Relaxed surfaces of TlSrO2 (Cmmm)

Miller indices refer to the conventional cell with roughly a = 7.4 Å, b = 10.2 Å, c = 3.6 Å. A slab's termination, or an adsorbate's site, needn't be the most stable one. Unless it was free, the lattice is the bulk crystal's, which may come from another functional.

A (201) slab (20 O, 10 Sr and 10 Tl atoms), relaxed in r2SCAN:
40
Lattice="7.227 0 0 0.0735 7.2266 0 0 0 26.0865" pbc="T T F"
Tl 0.021 0.02 7.692
Sr 7.193 3.594 7.873
Sr 3.667 7.156 7.873
O 1.863 1.844 8.025
O 5.156 1.966 7.972
O 2.019 5.136 7.972
O 5.214 5.161 8.034
Tl 3.575 3.538 8.091
O 0.086 0.085 10.2
O 3.447 0.079 10.393
Tl 1.742 1.724 10.353
O 3.378 3.344 10.384
O 0.114 3.446 10.393
Tl 5.439 5.384 10.43
Sr 5.41 1.757 10.451
Sr 1.812 5.392 10.451
O 1.547 1.532 12.644
Tl 0 0 13.043
Sr 3.613 0 13.043
O 5.598 1.646 13.043
Sr 0.037 3.613 13.043
Tl 3.65 3.613 13.043
O 1.703 5.581 13.043
O 5.753 5.695 13.443
Sr 5.488 1.835 15.635
Sr 1.89 5.469 15.635
Tl 1.862 1.843 15.657
O 7.186 3.78 15.693
O 3.922 3.883 15.703
Tl 5.559 5.502 15.733
O 3.853 7.147 15.693
O 7.215 7.142 15.886
Tl 3.726 3.688 17.995
O 2.087 2.065 18.052
O 5.282 2.091 18.114
O 2.145 5.26 18.114
O 5.437 5.382 18.061
Sr 3.634 0.071 18.213
Sr 0.108 3.633 18.213
Tl 7.28 7.206 18.394

A (010) slab (12 O, 6 Sr and 6 Tl atoms), relaxed in r2SCAN with the first 8 atoms held:
24
Lattice="3.5787 0 0 0 7.3684 0 0 0 28.3003" pbc="T T F"
O 0 3.684 12.784
Sr 1.789 1.842 12.974
Sr 1.789 5.526 12.974
O 0 0 13.164
Tl 0 0 15.516
O 1.789 1.542 15.516
Tl 0 3.684 15.516
O 1.789 5.827 15.516
O 0 0 7.859
Sr 1.789 1.839 7.955
O 0 3.684 8.009
Sr 1.789 5.529 7.955
Tl 0 0 10.404
O 1.789 2.158 10.39
Tl 0 3.684 10.422
O 1.789 5.211 10.39
O 0 0 17.975
Sr 1.789 1.811 18.047
Sr 1.789 5.558 18.047
O 0 3.684 18.119
Tl 0 3.684 20.447
O 1.789 2.215 20.536
O 1.789 5.154 20.536
Tl 0 0 20.943
